Relaxed structures from a DFT study of the aqueous cleavage of the Si-N bond of Si(NH2)F2-NH2 (a cluster model of silicon nitride) by water; 3 further explicit waters

They can include metastable forms and fragments. Learned potentials proposed many of the starting structures.

The reactants' complex (2 F, 12 H, 2 N, 4 O and 1 Si atoms, singlet), relaxed in B3LYP-D4 in a continuum of water:
21
pbc="F F F"
N -1.947 0.499 1.307
Si -1.578 -1.112 0.932
F -2.589 -2.215 1.54
F -0.227 -1.424 1.761
N -1.518 -1.379 -0.717
O 0.202 2.107 0.133
O 2.153 -1.049 -0.931
O 2.375 0.716 1.176
O 0.329 0.62 -2.145
H -2.778 0.914 0.884
H -1.853 0.812 2.274
H -0.993 -0.764 -1.342
H -1.666 -2.304 -1.115
H 0.997 1.707 0.559
H -0.553 1.628 0.544
H 1.658 -1.838 -0.662
H 1.506 -0.51 -1.448
H 3.238 1.153 1.119
H 2.378 0.04 0.454
H 0.276 1.271 -1.396
H 0.59 1.131 -2.926

The products' complex (2 F, 12 H, 2 N, 4 O and 1 Si atoms, singlet), relaxed in B3LYP-D4 in a continuum of water:
21
pbc="F F F"
N -1.091 1.433 0.671
Si -1.027 -0.506 0.85
F -1.092 -2.198 0.976
F -2.172 -0.539 -0.334
N 2.06 -2.675 0.261
O 0.555 -0.458 0.406
O -1.539 -0.278 2.419
O 1.783 1.315 -1.331
O -0.735 2.337 -2.167
H -0.376 1.893 1.243
H -1.993 1.811 0.974
H 1.732 -3.327 -0.455
H 3.034 -2.456 0.035
H -1.186 1.833 -2.863
H 1.083 -1.331 0.362
H -1.666 -1.098 2.918
H 0.994 1.741 -1.722
H 2.073 -3.193 1.143
H 1.394 0.679 -0.688
H -0.949 1.749 -0.301
H -0.883 3.268 -2.397

An intermediate (2 F, 12 H, 2 N, 4 O and 1 Si atoms, singlet), relaxed in B3LYP-D4 in a continuum of water:
21
pbc="F F F"
N 1.179 0.85 0.702
Si 1.034 -1.097 0.656
F 0.906 -2.786 0.688
F 2.218 -1.127 1.798
N 1.412 -1.084 -1.028
O -0.516 -0.892 1.258
O -0.971 2.023 -1.032
O -2.306 1.201 1.298
O -0.964 -0.393 -2.462
H 0.982 1.217 1.638
H 0.517 1.318 0.056
H 1.924 -0.306 -1.441
H -0.176 -0.728 -1.962
H -1.048 1.209 -1.581
H -0.998 -1.719 1.408
H -1.536 1.842 -0.249
H -1.664 0.456 1.367
H 1.708 -1.961 -1.452
H -2.124 1.762 2.067
H 2.12 1.177 0.459
H -1.696 -0.965 -2.188

An intermediate (2 F, 12 H, 2 N, 4 O and 1 Si atoms, singlet), relaxed in B3LYP-D4 in a continuum of water:
21
pbc="F F F"
N -2.037 2.148 0.714
Si -0.783 0.981 0.743
F -0.406 1.354 2.387
F -1.078 0.608 -0.943
N -0.954 -0.728 1.14
O 0.435 -0.538 -2.842
O 0.815 1.426 0.283
O 1.406 -2.075 0.774
O 2.166 -0.358 -0.929
H -2.315 2.679 1.533
H -2.626 2.312 -0.095
H -1.208 -0.92 2.108
H -1.578 -1.254 0.529
H -0.248 -0.164 -2.24
H 0.135 -1.437 -3.05
H 1.329 1.772 1.028
H 1.687 0.432 -0.46
H 0.513 -1.618 0.941
H 1.192 -2.956 0.43
H 1.598 -0.515 -1.761
H 1.955 -1.15 -0.292

An intermediate (2 F, 12 H, 2 N, 4 O and 1 Si atoms, singlet), relaxed in B3LYP-D4 in a continuum of water:
21
pbc="F F F"
N 1.168 -0.631 -1.557
Si -0.511 -0.232 -1.555
F -1.176 0.648 -2.775
F -0.931 -1.685 -2.319
N -0.108 1.468 -0.683
O 1.067 0.928 2.02
O -1.664 0.378 2.344
O 1.907 -1.561 1.039
O -1.533 -0.53 -0.26
H 1.471 -1.38 -2.177
H 1.876 0.1 -1.519
H -0.962 2.001 -0.493
H 0.485 2.074 -1.26
H 1.395 0.035 1.766
H 0.373 1.349 0.228
H -2.227 1.166 2.382
H 0.13 0.776 2.276
H 1.61 -1.336 0.12
H 1.317 -2.274 1.327
H -1.692 0.088 1.402
H -1.995 -1.381 -0.306

An intermediate (2 F, 12 H, 2 N, 4 O and 1 Si atoms, singlet), relaxed in B3LYP-D4 in a continuum of water:
21
pbc="F F F"
N 0.054 1.637 0.404
Si -0.766 1.051 -1.002
F -2.153 1.823 -1.411
F 0.177 1.961 -2.054
N -0.41 -0.453 -1.766
O -1.944 -0.02 0.184
O 1.353 -1.963 -0.075
O -0.791 -1.876 1.581
O 2.482 0.304 1.038
H 0.488 2.554 0.305
H -0.408 1.571 1.309
H 0.033 -0.401 -2.682
H -1.12 -1.184 -1.762
H -1.515 -0.726 0.779
H -2.561 0.489 0.735
H 0.812 -1.466 -0.74
H 1.907 -1.254 0.327
H -0.515 -1.571 2.459
H 0.052 -1.993 1.063
H 1.647 0.784 0.789
H 3.18 0.732 0.519

A reactant or product on its own (2 F, 3 H, 1 N, 1 O and 1 Si atoms, singlet), relaxed in B3LYP-D4 in a continuum of water:
8
pbc="F F F"
N -1.221 -0.488 0.143
Si 0.353 0.06 0.202
O 0.944 0.188 -1.298
F 0.59 1.468 0.95
F 1.21 -0.946 1.113
H -1.69 -0.891 0.952
H -1.876 -0.164 -0.566
H 1.69 0.774 -1.496
